Relaxed point defects in BaRhSb (P213)

Each is one defect in a periodic cell, named by the atoms that it adds and removes. Nearby atoms may have rearranged, and its site needn't be the most stable one. Unless it was free, the lattice is the bulk crystal's, which may come from another functional.

One Ba vacancy (Ba15Rh16Sb16), relaxed in r2SCAN:
47
Lattice="7.0485 -7.0485 -7.0485 7.0485 7.0485 -7.0485 7.0485 7.0485 7.0485" pbc="T T T"
Sb 11.704 1.069 -11.682
Rh 13.436 0.602 -9.882
Sb 15.212 2.381 -9.481
Ba 11.632 2.463 -8.115
Rh 14.743 4.112 -7.682
Rh 11.161 -0.633 -6.403
Rh 11.264 6.387 -6.447
Rh 18.219 6.397 -6.432
Ba 8.079 1.054 -6.004
Sb 9.463 4.656 -5.98
Sb 9.429 -2.433 -5.934
Sb 16.492 4.607 -5.914
Sb 11.656 1.135 -4.653
Sb 11.664 8.163 -4.668
Ba 6.052 -2.568 -4.606
Sb 4.652 1.132 -4.62
Ba 13.03 4.584 -4.585
Ba 6.06 4.673 -4.604
Rh 9.935 2.94 -4.166
Rh 17.037 9.931 -4.162
Rh 16.98 2.887 -4.109
Rh 6.455 0.63 -2.902
Rh 13.446 0.616 -2.926
Rh 13.464 7.694 -2.936
Ba 9.491 6.052 -2.568
Ba 9.545 -1.062 -2.493
Ba 16.56 5.982 -2.465
Ba 2.445 -0.989 -2.375
Sb 8.18 2.429 -2.397
Sb 15.166 2.415 -2.393
Sb 15.232 9.444 -2.441
Sb 5.973 -1.144 -1.15
Sb 5.905 5.899 -1.076
Sb 12.947 5.973 -1.144
Ba 11.604 9.545 -1.062
Ba 4.48 2.443 -0.997
Ba 11.722 2.445 -0.989
Rh 14.699 4.215 -0.661
Rh 14.714 11.171 -0.651
Rh 7.679 4.147 -0.594
Rh 11.195 6.455 0.63
Ba 8.103 1.044 1.031
Sb 9.477 4.652 1.132
Ba 8.093 8.079 1.054
Ba 5.986 4.556 2.497
Rh 2.906 2.906 2.906
Sb 5.947 5.947 5.947

One Rh vacancy (Ba16Rh15Sb16), relaxed in r2SCAN:
47
Lattice="7.0485 -7.0485 -7.0485 7.0485 7.0485 -7.0485 7.0485 7.0485 7.0485" pbc="T T T"
Sb 11.685 1.116 -11.685
Rh 13.511 0.644 -9.968
Sb 15.312 2.391 -9.528
Sb 12.958 -1.081 -8.175
Ba 11.616 2.471 -8.099
Sb 12.971 5.909 -8.129
Rh 7.662 4.14 -7.662
Rh 14.752 4.124 -7.736
Rh 7.693 -2.92 -7.634
Rh 11.173 -0.687 -6.394
Rh 18.237 6.435 -6.435
Rh 11.177 6.463 -6.405
Ba 8.11 1.012 -5.992
Ba 15.153 1.061 -6.036
Sb 16.49 4.652 -5.952
Ba 15.109 8.105 -5.987
Sb 9.461 4.637 -5.932
Sb 9.439 -2.48 -5.834
Sb 11.701 1.097 -4.655
Sb 11.618 8.263 -4.658
Sb 4.658 1.12 -4.629
Ba 6.017 4.573 -4.567
Ba 13.047 4.567 -4.577
Ba 5.98 -2.472 -4.541
Rh 16.997 2.915 -4.159
Rh 9.964 2.889 -4.149
Rh 16.986 9.948 -4.133
Rh 6.426 0.62 -2.86
Rh 13.483 0.614 -2.909
Rh 13.41 7.703 -2.924
Ba 2.482 -1.032 -2.475
Ba 9.488 -0.981 -2.475
Ba 9.556 5.98 -2.472
Ba 16.568 5.998 -2.481
Sb 8.169 2.42 -2.39
Sb 15.213 2.412 -2.412
Sb 15.194 9.442 -2.397
Ba 4.576 2.507 -1.069
Sb 13.016 5.923 -1.139
Ba 11.622 2.482 -1.032
Ba 11.622 9.488 -0.981
Rh 7.668 4.188 -0.622
Rh 11.237 6.426 0.62
Ba 1.045 1.045 1.045
Sb 9.469 4.658 1.12
Ba 6.068 4.574 2.439
Sb 5.914 5.914 5.914

One Sb vacancy (Ba16Rh16Sb15), relaxed in r2SCAN:
47
Lattice="7.0485 -7.0485 -7.0485 7.0485 7.0485 -7.0485 7.0485 7.0485 7.0485" pbc="T T T"
Rh 13.382 0.632 -9.977
Sb 15.195 2.394 -9.433
Sb 13.02 5.914 -8.159
Sb 12.962 -1.11 -8.125
Ba 11.66 2.398 -8.025
Rh 14.886 4.222 -7.629
Rh 18.993 6.248 -6.974
Rh 11.169 6.334 -6.416
Rh 11.27 -0.581 -6.26
Sb 9.26 4.623 -6.141
Sb 9.442 -2.385 -5.95
Ba 8.086 0.994 -5.953
Sb 16.805 4.807 -5.982
Sb 18.72 7.956 -4.837
Ba 13.121 4.612 -4.651
Sb 11.712 8.147 -4.655
Ba 5.968 -2.546 -4.559
Ba 6.033 4.556 -4.55
Sb 11.856 1.067 -4.341
Rh 9.966 2.887 -4.308
Rh 16.837 2.918 -4.162
Rh 16.984 9.789 -4.131
Rh 6.386 0.651 -2.908
Rh 13.517 7.837 -2.827
Ba 2.499 -1.015 -2.492
Sb 8.198 2.411 -2.486
Ba 9.538 5.968 -2.546
Ba 9.604 -1.068 -2.444
Sb 15.004 2.212 -2.426
Ba 16.495 6.072 -2.437
Rh 13.297 0.074 -2.152
Sb 15.164 9.756 -2.241
Ba 4.502 2.489 -1.081
Sb 12.987 5.972 -1.135
Ba 11.653 9.604 -1.068
Ba 11.605 2.499 -1.015
Rh 14.171 11.945 -0.8
Rh 7.7 4.141 -0.663
Rh 14.729 4.12 -0.715
Rh 11.19 6.386 0.651
Ba 1.034 1.034 1.034
Ba 8.042 1.096 1.037
Ba 8.144 8.086 0.994
Sb 9.459 4.563 1.149
Sb 11.612 8.198 2.411
Ba 5.981 4.605 2.556
Rh 2.876 2.876 2.876
